Relaxed structures from a DFT study of the C11b MoSi2(110) / 4 atomic planes of rock-salt TiN(001) / C11b MoSi2(110) junction

They can include metastable forms and reference structures, such as a clean host or a free molecule. Learned potentials proposed many of the starting structures, and made any amorphous part.

One of the parted halves (30 Mo, 48 N, 60 Si and 48 Ti atoms), relaxed in r2SCAN with the first 36 atoms held:
186
Lattice="9.0158 0 0 -2.5246 11.8267 0 0 0 43" pbc="T T F"
Si 1.099 0.65 6.5
Si 5.607 0.65 6.5
Mo 3.336 1.971 6.5
Mo 7.844 1.971 6.5
Si 1.065 3.292 6.5
Si 5.573 3.292 6.5
Si 3.263 4.592 6.5
Si 7.771 4.592 6.5
Mo 0.992 5.913 6.5
Mo 5.5 5.913 6.5
Si -1.279 7.235 6.5
Si 3.229 7.235 6.5
Si 0.919 8.534 6.5
Si 5.426 8.534 6.5
Mo -1.353 9.856 6.5
Mo 3.155 9.856 6.5
Si 0.884 11.177 6.5
Si 5.392 11.177 6.5
Mo 0 0 8.764
Mo 4.508 0 8.764
Si 2.237 1.321 8.764
Si 6.745 1.321 8.764
Si -0.073 2.621 8.764
Si 4.435 2.621 8.764
Mo 2.164 3.942 8.764
Mo 6.672 3.942 8.764
Si -0.107 5.264 8.764
Si 4.401 5.264 8.764
Si 2.091 6.563 8.764
Si 6.598 6.563 8.764
Mo -0.18 7.884 8.764
Mo 4.327 7.884 8.764
Si 2.056 9.206 8.764
Si 6.564 9.206 8.764
Si -0.254 10.505 8.764
Si 4.254 10.505 8.764
Si 1.096 0.65 11.033
Si 5.612 0.651 11.04
Mo 3.333 1.974 11.017
Mo 7.837 1.982 11.031
Si 1.058 3.287 11.017
Si 5.576 3.295 11.022
Si 3.269 4.592 11.014
Si 7.775 4.599 11.024
Mo 0.987 5.916 11.021
Mo 5.508 5.908 11.023
Si -1.283 7.233 11.036
Si 3.223 7.237 11.022
Si 0.916 8.535 11.031
Si 5.432 8.54 11.016
Mo -1.353 9.853 11.027
Mo 3.157 9.854 11.019
Si 0.883 11.175 11.037
Si 5.388 11.179 11.031
Mo 4.511 0.002 13.283
Mo 9.002 0.027 13.281
Si 2.224 1.31 13.29
Si -0.082 2.624 13.309
Si 4.455 2.606 13.258
Mo 2.152 3.962 13.255
Mo 6.684 3.965 13.313
Si -0.097 5.255 13.318
Si 4.414 5.277 13.275
Si 2.084 6.553 13.28
Si 6.6 6.575 13.335
Mo -0.177 7.851 13.311
Mo 4.34 7.853 13.256
Si 2.032 9.216 13.287
Si 6.551 9.205 13.295
Si -0.258 10.509 13.324
Si 4.261 10.512 13.301
Si 6.752 1.325 13.358
Mo 3.34 1.981 15.399
Si 3.307 4.514 15.393
Si 3.189 7.299 15.404
Mo 3.158 9.832 15.426
Si 1.132 3.212 15.481
Si 5.554 3.272 15.483
Si 5.391 8.594 15.544
Mo -1.413 9.847 15.452
Si 1.083 0.624 15.587
Si 5.636 0.59 15.594
Si 7.756 4.683 15.565
Mo 1.095 5.846 15.606
Si -1.22 7.201 15.604
Si 0.905 8.545 15.58
Si 5.398 11.166 15.616
Si 0.824 11.259 15.585
Mo 7.84 2.071 15.651
Mo 5.432 5.91 15.653
Ti 0.175 4.225 17.845
Ti 6.367 4.286 17.942
Ti 6.512 7.311 17.915
Ti 0.586 10.113 17.869
Ti 3.14 4.139 18.011
N 1.787 5.717 17.985
N 4.931 5.799 17.976
Ti 3.546 7.344 18.009
Ti 3.159 1.176 18.093
Ti 6.155 1.335 18.139
N 7.738 2.685 18.051
Ti 0.361 7.222 18.066
Ti 3.57 10.263 18.108
Ti 0.191 1.283 18.217
N 1.692 2.751 18.201
N 4.741 2.795 18.191
N -1.158 5.753 18.244
N 5.023 8.738 18.214
Ti 6.601 10.201 18.189
N 5.095 11.632 18.243
N -0.99 8.748 18.301
N 1.994 8.669 18.262
N -0.868 11.639 18.256
N 2.096 11.645 18.312
N 3.181 1.308 20.238
N 6.186 1.318 20.233
Ti 4.723 2.804 20.233
N 0.287 4.265 20.187
N 3.292 4.272 20.151
N 6.301 4.264 20.166
Ti -1.158 5.739 20.24
Ti 1.837 5.725 20.182
Ti 4.887 5.752 20.166
N 0.425 7.215 20.215
N 3.429 7.208 20.168
N 6.431 7.22 20.211
Ti 1.992 8.703 20.249
N 0.174 1.303 20.25
Ti 1.732 2.801 20.269
Ti 7.744 2.813 20.27
Ti -1.007 8.707 20.295
Ti 4.996 8.681 20.293
N 0.548 10.168 20.286
N 3.55 10.172 20.253
N 6.559 10.178 20.269
Ti -0.868 11.643 20.327
Ti 2.087 11.64 20.317
Ti 5.091 11.639 20.321
Ti 0.171 1.306 22.347
Ti 3.305 4.268 22.297
Ti 6.299 4.266 22.338
N 1.859 5.739 22.334
N 4.867 5.742 22.322
Ti 3.42 7.211 22.329
Ti 3.191 1.311 22.385
Ti 6.188 1.314 22.365
N 1.737 2.787 22.386
N 4.742 2.789 22.374
N 7.75 2.793 22.361
Ti 0.293 4.274 22.359
N -1.145 5.742 22.366
Ti 0.425 7.219 22.353
Ti 6.437 7.214 22.375
N -1.018 8.692 22.429
N 1.985 8.693 22.403
N 4.989 8.694 22.404
Ti 0.545 10.16 22.429
Ti 3.535 10.169 22.399
Ti 6.559 10.175 22.378
N -0.897 11.653 22.433
N 2.1 11.652 22.431
N 5.105 11.656 22.423
Ti 1.861 5.734 24.337
Ti 4.866 5.739 24.333
Ti 1.74 2.793 24.365
Ti 4.75 2.796 24.363
Ti 7.751 2.792 24.353
Ti -1.147 5.736 24.363
Ti -1.021 8.689 24.41
Ti 1.983 8.686 24.398
Ti 4.988 8.684 24.382
Ti -0.9 11.659 24.406
Ti 2.103 11.659 24.41
Ti 5.104 11.656 24.394
N 0.18 1.314 24.546
N 0.301 4.265 24.536
N 3.303 4.267 24.505
N 6.305 4.265 24.523
N 0.424 7.209 24.543
N 3.427 7.209 24.523
N 3.184 1.317 24.562
N 6.188 1.312 24.551
N 6.425 7.211 24.551
N 0.541 10.173 24.593
N 3.545 10.171 24.574
N 6.549 10.173 24.565

One of the parted halves (30 Mo and 60 Si atoms), relaxed in r2SCAN with the first 36 atoms held:
90
Lattice="9.0158 0 0 -2.5246 11.8267 0 0 0 43" pbc="T T F"
Mo 1.184 0.296 33.827
Mo 5.692 0.296 33.827
Si 3.421 1.618 33.827
Si 7.929 1.618 33.827
Si 1.111 2.917 33.827
Si 5.619 2.917 33.827
Mo 3.348 4.238 33.827
Mo 7.856 4.238 33.827
Si 1.077 5.56 33.827
Si 5.585 5.56 33.827
Si -1.233 6.859 33.827
Si 3.275 6.859 33.827
Mo 1.004 8.181 33.827
Mo 5.512 8.181 33.827
Si -1.267 9.502 33.827
Si 3.241 9.502 33.827
Si 0.931 10.802 33.827
Si 5.439 10.802 33.827
Si 2.283 0.946 36.092
Si 6.791 0.946 36.092
Mo 0.012 2.267 36.092
Mo 4.52 2.267 36.092
Si 2.249 3.589 36.092
Si 6.757 3.589 36.092
Si -0.061 4.888 36.092
Si 4.447 4.888 36.092
Mo 2.176 6.21 36.092
Mo 6.684 6.21 36.092
Si -0.095 7.531 36.092
Si 4.413 7.531 36.092
Si 2.103 8.831 36.092
Si 6.611 8.831 36.092
Mo -0.168 10.152 36.092
Mo 4.34 10.152 36.092
Si -2.439 11.473 36.092
Si 2.069 11.473 36.092
Si 2.257 0.929 27.041
Si 6.765 0.929 27.041
Si 2.274 3.603 27.041
Si 6.782 3.603 27.041
Si -0.087 4.871 27.041
Si 4.421 4.871 27.041
Si -0.07 7.545 27.041
Si 4.438 7.545 27.041
Si 2.077 8.813 27.041
Si 6.585 8.813 27.041
Si -2.414 11.488 27.041
Si 2.093 11.487 27.041
Mo 0.011 2.266 27.129
Mo 4.519 2.266 27.129
Mo 2.175 6.208 27.129
Mo 6.683 6.208 27.129
Mo -0.169 10.15 27.129
Mo 4.339 10.15 27.129
Mo 1.184 0.295 29.327
Mo 5.692 0.295 29.327
Si 3.424 1.618 29.28
Si 7.932 1.618 29.28
Si 1.107 2.914 29.28
Si 5.615 2.914 29.28
Mo 3.347 4.237 29.327
Mo 7.855 4.237 29.328
Si 1.08 5.561 29.28
Si 5.587 5.56 29.28
Si -1.237 6.856 29.28
Si 3.271 6.856 29.28
Mo 1.003 8.179 29.327
Mo 5.511 8.179 29.327
Si -1.265 9.503 29.28
Si 3.243 9.503 29.28
Si 0.927 10.798 29.28
Si 5.435 10.798 29.28
Si 2.289 0.948 31.561
Si 6.797 0.948 31.561
Mo 0.012 2.267 31.575
Mo 4.52 2.267 31.575
Si 2.243 3.585 31.561
Si 6.751 3.585 31.561
Si -0.055 4.891 31.561
Si 4.453 4.891 31.561
Mo 2.176 6.209 31.575
Mo 6.684 6.209 31.575
Si -0.101 7.527 31.561
Si 4.407 7.527 31.561
Si 2.108 8.833 31.561
Si 6.616 8.833 31.561
Mo -0.168 10.151 31.575
Mo 4.339 10.151 31.575
Si -2.445 11.469 31.561
Si 2.063 11.469 31.561
